Relaxed structures: Fm-3m MgO(100) on F-43m AlSb(110)

6 cells of MgO(100) on 2 of AlSb(110), with [011] along [001]; the film is strained by +4.2% and −1.8% in the plane and −0.5% along its normal. The learned potential PET-MAD placed the film on the substrate, for up to three pairs of terminations. DFT then relaxed up to 6 Å on each side of the interface, with the rest of the substrate held and the rest of the film rigid, and the same atoms of each slab alone.

The strained slab of Fm-3m MgO(100) alone (54 Mg and 54 O atoms), relaxed in r2SCAN+rVV10:
108
Lattice="0 6.1652 0 -8.7189 0 0 0 0 30.24" pbc="T T F"
O -7.269 0.071 6.761
O -4.363 0.071 6.761
O -1.457 0.071 6.761
Mg -5.816 1.612 6.803
Mg -2.91 1.612 6.803
Mg -0.004 1.612 6.803
O -7.269 3.153 6.761
O -4.363 3.153 6.761
O -1.457 3.153 6.761
Mg -5.816 4.695 6.803
Mg -2.91 4.695 6.803
Mg -0.004 4.695 6.803
Mg -7.269 0.071 8.865
Mg -4.363 0.071 8.865
Mg -1.457 0.071 8.865
O -5.816 1.612 8.873
O -2.91 1.612 8.873
O -0.004 1.612 8.873
Mg -7.269 3.153 8.865
Mg -4.363 3.153 8.865
Mg -1.457 3.153 8.865
O -5.816 4.695 8.873
O -2.91 4.695 8.873
O -0.004 4.695 8.873
O -7.269 0.071 10.954
O -4.363 0.071 10.954
O -1.457 0.071 10.954
Mg -5.816 1.612 10.955
Mg -2.91 1.612 10.955
Mg -0.003 1.612 10.955
O -7.269 3.153 10.954
O -4.363 3.153 10.954
O -1.457 3.153 10.954
Mg -5.816 4.695 10.955
Mg -2.91 4.695 10.955
Mg -0.003 4.695 10.955
Mg -7.269 0.071 13.039
Mg -4.363 0.071 13.039
Mg -1.456 0.071 13.039
O -5.816 1.612 13.039
O -2.91 1.612 13.039
O -0.003 1.612 13.039
Mg -7.269 3.153 13.039
Mg -4.363 3.153 13.039
Mg -1.456 3.153 13.039
O -5.816 4.695 13.039
O -2.91 4.695 13.039
O -0.003 4.695 13.039
O -7.269 0.071 15.12
O -4.363 0.071 15.12
O -1.456 0.071 15.12
Mg -5.816 1.612 15.12
Mg -2.91 1.612 15.12
Mg -0.003 1.612 15.12
O -7.269 3.153 15.12
O -4.363 3.153 15.12
O -1.456 3.153 15.12
Mg -5.816 4.695 15.12
Mg -2.91 4.695 15.12
Mg -0.003 4.695 15.12
Mg -7.269 0.071 17.202
Mg -4.363 0.071 17.202
Mg -1.456 0.071 17.202
O -5.816 1.612 17.202
O -2.91 1.612 17.202
O -0.003 1.612 17.202
Mg -7.269 3.153 17.202
Mg -4.363 3.153 17.202
Mg -1.456 3.153 17.202
O -5.816 4.695 17.202
O -2.91 4.695 17.202
O -0.003 4.695 17.202
O -7.271 0.07 19.269
O -4.365 0.07 19.269
O -1.459 0.07 19.269
Mg -5.818 1.612 19.285
Mg -2.912 1.612 19.285
Mg -0.006 1.612 19.285
O -7.271 3.153 19.269
O -4.365 3.153 19.269
O -1.459 3.153 19.269
Mg -5.818 4.694 19.285
Mg -2.912 4.694 19.285
Mg -0.006 4.694 19.285
O -5.819 1.611 21.348
O -2.913 1.611 21.348
O -0.007 1.611 21.348
O -5.819 4.694 21.348
O -2.913 4.694 21.348
O -0.007 4.694 21.348
Mg -7.271 0.071 21.366
Mg -4.365 0.071 21.366
Mg -1.459 0.071 21.366
Mg -7.271 3.153 21.366
Mg -4.365 3.153 21.366
Mg -1.459 3.153 21.366
Mg -5.819 1.611 23.439
Mg -2.912 1.611 23.439
Mg -0.006 1.611 23.439
Mg -5.819 4.694 23.439
Mg -2.912 4.694 23.439
Mg -0.006 4.694 23.439
O -7.272 0.07 23.458
O -4.365 0.07 23.458
O -1.459 0.07 23.458
O -7.272 3.153 23.458
O -4.365 3.153 23.458
O -1.459 3.153 23.458
